Relaxed surfaces of La3AlC3 (Pmma)

Miller indices refer to the conventional cell with roughly a = 7.5 Å, b = 3.8 Å, c = 10.3 Å. A slab's termination, or an adsorbate's site, needn't be the most stable one. Unless it was free, the lattice is the bulk crystal's, which may come from another functional.

A (101) slab with AlCLa3 beyond the crystal's formula (Al4C10La12), relaxed in r2SCAN+rVV10:
26
Lattice="3.8359 0 0 0 12.8846 0 0 0 25.4501" pbc="T T F"
La 1.918 0.513 8.077
La 1.918 5.895 8.35
La 0 9.28 8.531
Al 0 3.239 8.565
C 1.918 11.187 9.251
C 0 1.425 9.453
C 0 7.034 9.717
C 1.918 10.107 10.071
Al 0 5.329 10.849
La 1.918 2.604 10.992
La 0 12.019 10.975
La 1.918 7.934 11.422
C 1.918 0.569 12.411
C 1.918 12.315 13.039
La 1.918 4.95 14.028
La 0 0.866 14.475
La 1.918 10.281 14.458
Al 0 7.556 14.601
C 1.918 2.778 15.379
C 0 5.85 15.733
C 0 11.459 15.997
C 1.918 1.698 16.199
La 0 3.605 16.919
Al 0 9.646 16.885
La 1.918 6.989 17.101
La 1.918 12.371 17.373

A (101) slab with La6 beyond the crystal's formula (Al6C18La24), relaxed in r2SCAN+rVV10:
48
Lattice="3.8359 0 0 0 25.7692 0 0 0 25.4501" pbc="T T F"
La 1.918 0.346 8.035
La 1.918 13.044 8.08
La 1.918 5.807 8.198
Al 0 3.106 8.442
La 0 9.251 8.503
La 0 22.007 8.675
La 1.918 18.57 8.838
C 1.918 11.087 9.34
C 1.918 23.95 9.284
C 0 1.309 9.369
C 0 6.914 9.523
C 0 19.801 9.96
C 1.918 9.951 10.098
C 1.918 22.914 10.161
Al 0 5.224 10.675
La 1.918 2.525 10.877
La 1.918 15.476 10.938
La 0 24.841 10.989
La 0 11.715 11.187
La 1.918 7.785 11.337
Al 0 18.2 11.294
La 1.918 20.847 11.646
C 1.918 0.553 12.384
C 1.918 13.431 12.35
C 1.918 12.338 13.1
C 1.918 25.216 13.066
La 1.918 4.922 13.804
La 1.918 17.985 14.113
Al 0 7.57 14.156
La 0 14.055 14.263
La 0 0.928 14.461
La 1.918 10.294 14.512
La 1.918 23.244 14.573
Al 0 20.545 14.775
C 1.918 2.856 15.289
C 1.918 15.818 15.352
C 0 5.968 15.49
C 0 18.855 15.928
C 1.918 14.682 16.11
C 0 24.46 16.081
C 1.918 1.82 16.166
La 1.918 7.2 16.612
La 0 3.762 16.775
La 0 16.518 16.948
Al 0 22.663 17.008
La 1.918 19.962 17.252
La 1.918 12.726 17.371
La 1.918 25.424 17.415

A (101) slab with C6La12 beyond the crystal's formula (Al8C30La36), relaxed in r2SCAN+rVV10:
74
Lattice="7.6719 0 0 0 12.8846 0 0 0 31.6025" pbc="T T F"
La 1.751 0.087 7.975
La 5.92 0.087 7.975
La 1.915 5.701 8.639
La 5.757 5.701 8.639
La 0 9.135 8.613
La 3.836 9.094 8.593
C 0 0.997 9.331
C 1.933 10.987 9.316
C 5.739 10.987 9.316
C 0 6.838 9.792
C 3.836 6.832 9.798
C 1.935 9.924 10.164
C 5.737 9.924 10.164
La 1.822 2.415 10.66
La 5.85 2.415 10.66
Al 0 5.202 11.083
Al 3.836 5.202 11.083
La 3.836 11.713 11.115
La 0 11.835 11.05
La 1.918 7.831 11.529
La 5.754 7.831 11.529
C 1.93 0.563 12.343
C 5.742 0.563 12.343
C 1.935 12.357 13.069
C 5.737 12.357 13.069
La 1.912 4.859 13.969
La 5.76 4.859 13.969
Al 0 7.453 14.382
Al 3.836 7.456 14.387
La 0 0.846 14.46
La 3.836 0.837 14.483
La 1.913 10.384 14.665
La 5.759 10.384 14.665
C 1.912 2.768 15.381
C 5.76 2.768 15.381
C 0 5.827 15.571
C 3.836 5.815 15.562
C 0 11.589 16.031
C 3.836 11.601 16.04
C 1.912 1.764 16.221
C 5.76 1.764 16.221
La 1.913 7.032 16.937
La 5.759 7.032 16.937
La 0 3.685 17.143
La 3.836 3.694 17.119
Al 0 9.963 17.22
Al 3.836 9.96 17.215
La 1.912 12.557 17.634
La 5.76 12.557 17.634
C 1.935 5.059 18.533
C 5.737 5.059 18.533
C 1.93 3.968 19.259
C 5.742 3.968 19.259
La 1.918 9.585 20.073
La 5.754 9.585 20.073
La 3.836 5.702 20.487
Al 0 12.213 20.52
Al 3.836 12.214 20.519
La 0 5.581 20.552
La 1.822 2.116 20.943
La 5.85 2.116 20.943
C 1.935 7.492 21.439
C 5.737 7.492 21.439
C 0 10.577 21.81
C 3.836 10.584 21.805
C 0 3.534 22.271
C 1.933 6.428 22.286
C 5.739 6.428 22.286
La 0 8.281 22.99
La 3.836 8.322 23.01
La 1.915 11.715 22.964
La 5.757 11.715 22.964
La 1.751 4.444 23.628
La 5.92 4.444 23.628

A (101) slab with C2La6 beyond the crystal's formula (Al6C20La24), relaxed in r2SCAN+rVV10:
50
Lattice="3.8359 0 0 0 25.7692 0 0 0 25.4501" pbc="T T F"
La 1.918 0.413 8.014
La 1.918 13.146 8.028
La 1.918 5.819 8.255
Al 0 3.153 8.473
La 0 9.189 8.488
La 0 22.095 8.612
La 1.918 18.765 8.785
C 1.918 24.017 9.25
C 1.918 11.053 9.262
C 0 1.348 9.371
C 0 13.997 9.406
C 0 6.922 9.601
C 0 19.913 9.953
C 1.918 9.965 10.062
C 1.918 22.981 10.123
Al 0 5.242 10.741
La 1.918 15.314 10.683
La 1.918 2.535 10.896
La 0 11.863 10.999
La 0 24.883 10.972
Al 0 18.262 11.217
La 1.918 7.832 11.372
La 1.918 20.934 11.614
C 1.918 0.559 12.392
C 1.918 13.444 12.395
C 1.918 12.325 13.055
C 1.918 25.211 13.058
La 1.918 4.836 13.836
La 1.918 17.938 14.078
Al 0 7.508 14.233
La 0 0.886 14.478
La 0 13.907 14.451
La 1.918 23.234 14.554
Al 0 20.528 14.709
La 1.918 10.455 14.767
C 1.918 2.788 15.327
C 1.918 15.804 15.388
C 0 5.856 15.497
C 0 18.847 15.849
C 0 11.772 16.044
C 0 24.422 16.079
C 1.918 1.753 16.2
C 1.918 14.717 16.188
La 1.918 7.004 16.666
La 0 3.675 16.838
La 0 16.58 16.963
Al 0 22.617 16.977
La 1.918 19.95 17.195
La 1.918 12.623 17.423
La 1.918 25.357 17.436

A (101) slab with La6 beyond the crystal's formula (Al6C18La24), relaxed in r2SCAN+rVV10:
48
Lattice="7.6719 0 0 0 12.8846 0 0 0 25.4501" pbc="T T F"
La 1.792 0.272 8.045
La 5.879 0.272 8.045
Al 0 3.053 8.456
La 1.919 5.75 8.54
La 5.753 5.75 8.54
La 3.836 9.135 8.588
La 0 9.194 8.579
C 1.911 11.08 9.296
C 5.761 11.08 9.296
C 0 1.236 9.406
C 0 6.911 9.757
C 3.836 6.925 9.795
C 1.922 9.996 10.116
C 5.75 9.996 10.116
La 1.925 2.541 10.846
La 5.747 2.541 10.846
Al 0 5.25 10.994
Al 3.836 5.303 11.053
La 3.836 11.737 11.114
La 0 11.926 11.05
La 1.897 7.895 11.506
La 5.774 7.895 11.506
C 1.943 0.55 12.367
C 5.729 0.55 12.367
C 1.943 12.335 13.083
C 5.729 12.335 13.083
La 1.897 4.99 13.944
La 5.774 4.99 13.944
La 3.836 1.148 14.337
La 0 0.959 14.4
Al 3.836 7.582 14.397
Al 0 7.635 14.456
La 1.925 10.343 14.604
La 5.747 10.343 14.604
C 1.922 2.889 15.334
C 5.75 2.889 15.334
C 0 5.973 15.693
C 3.836 5.959 15.656
C 0 11.649 16.044
C 1.911 1.805 16.154
C 5.761 1.805 16.154
La 0 3.691 16.871
La 3.836 3.75 16.862
La 1.919 7.135 16.91
La 5.753 7.135 16.91
Al 0 9.831 16.995
La 1.792 12.612 17.405
La 5.879 12.612 17.405

A (101) slab with C4La6 beyond the crystal's formula (Al2C10La12), relaxed in r2SCAN+rVV10:
24
Lattice="3.8359 0 0 0 12.8846 0 0 0 25.4501" pbc="T T F"
La 1.918 0.238 7.978
La 0 9.165 8.538
La 1.918 5.829 8.689
C 1.918 11.043 9.229
C 0 1.085 9.363
C 0 6.942 9.836
C 1.918 9.998 10.084
La 1.918 2.4 10.636
La 0 11.876 10.982
Al 0 5.343 11.129
La 1.918 7.991 11.54
C 1.918 0.552 12.384
C 1.918 12.332 13.067
La 1.918 4.894 13.91
Al 0 7.542 14.322
La 0 1.009 14.468
La 1.918 10.485 14.815
C 1.918 2.887 15.366
C 0 5.943 15.614
C 0 11.8 16.087
C 1.918 1.841 16.221
La 1.918 7.055 16.761
La 0 3.719 16.912
La 1.918 12.646 17.472
